Relaxed surfaces of Bi2Te3 (R-3m)

Miller indices refer to the conventional cell with roughly a = 4.4 Å, c = 31.2 Å. A slab's termination, or an adsorbate's site, needn't be the most stable one. Unless it was free, the lattice is the bulk crystal's, which may come from another functional.

A (0001) slab (2 Bi and 3 Te atoms), relaxed in r2SCAN+rVV10:
5
Lattice="4.4 0 0 -2.2 3.8105 0 0 0 21.9685" pbc="T T F"
Te 0 0 7.243
Bi 2.2 1.27 8.947
Te 0 2.54 10.984
Bi 0 0 13.021
Te 2.2 1.27 14.726

A (0001) slab (4 Bi and 6 Te atoms), relaxed in r2SCAN+rVV10 with the first 6 atoms held:
10
Lattice="4.4 0 0 -2.2 3.8105 0 0 0 32.5298" pbc="T T F"
Te 0 2.54 10.984
Bi 0 0 13.029
Te 2.2 1.27 14.738
Te 0 2.54 17.791
Bi 0 0 19.5
Te 2.2 1.27 21.546
Te 0 0 7.243
Bi 2.2 1.27 8.947
Bi 0 2.54 23.582
Te 0 0 25.287
